Relaxed crystal structures

CaLa2CoO6 (R-3), relaxed in r2SCAN:
{"group": "R-3", "cell": {"a": 5.75, "c": 13.373}, "sites": [["Ca", "3a", 0, 0, 0], ["La", "6c", 0, 0, 0.2574], ["Co", "3b", 0, 0, 0.5], ["O", "18f", 0.039, 0.4363, 0.2471]]}

CaLa2CoO6 (P21/c), relaxed in r2SCAN:
{"group": "P2_1/n", "cell": {"a": 5.599, "b": 5.722, "c": 7.989, "beta": 89.12}, "sites": [["Co", "2c", 0, 0.5, 0], ["Ca", "2b", 0.5, 0, 0], ["La", "4e", 0.9882, 0.0483, 0.2498], ["O", "4e", 0.0891, 0.4736, 0.2264], ["O", "4e", 0.7288, 0.3153, 0.0459], ["O", "4e", 0.18, 0.2273, 0.9496]]}

CaLaFeSnO6 (Pc), relaxed in r2SCAN:
{"group": "Pc", "cell": {"a": 5.547, "b": 5.656, "c": 9.642, "beta": 124.91}, "sites": [["Ca", "2a", 0, 0.2004, 0], ["La", "2a", 0.4771, 0.29, 0.4994], ["Fe", "2a", 0.2375, 0.2494, 0.7507], ["Sn", "2a", 0.7356, 0.2498, 0.2486], ["O", "2a", 0.0763, 0.0378, 0.2956], ["O", "2a", 0.389, 0.4571, 0.2004], ["O", "2a", 0.4796, 0.0426, 0.7039], ["O", "2a", 0.5787, 0.2745, 0.9969], ["O", "2a", 0.9049, 0.2207, 0.502], ["O", "2a", 0.9916, 0.4533, 0.7982]]}

CaMnGe2O6 (C2/c), relaxed in r2SCAN:
{"group": "C2/c", "cell": {"a": 10.287, "b": 9.082, "c": 5.455, "beta": 104.1}, "sites": [["Ca", "4e", 0, 0.1936, 0.25], ["Mn", "4e", 0, 0.5905, 0.25], ["Ge", "8f", 0.214, 0.0984, 0.7671], ["O", "8f", 0.113, 0.4037, 0.1414], ["O", "8f", 0.1336, 0.258, 0.6487], ["O", "8f", 0.1429, 0.0322, 0.0172]]}

CaMn(CO3)2 (R-3), relaxed in r2SCAN:
{"group": "R-3", "cell": {"a": 4.882, "c": 16.26}, "sites": [["Ca", "3a", 0, 0, 0], ["Mn", "3b", 0, 0, 0.5], ["C", "6c", 0, 0, 0.2453], ["O", "18f", 0.0215, 0.2736, 0.246]]}
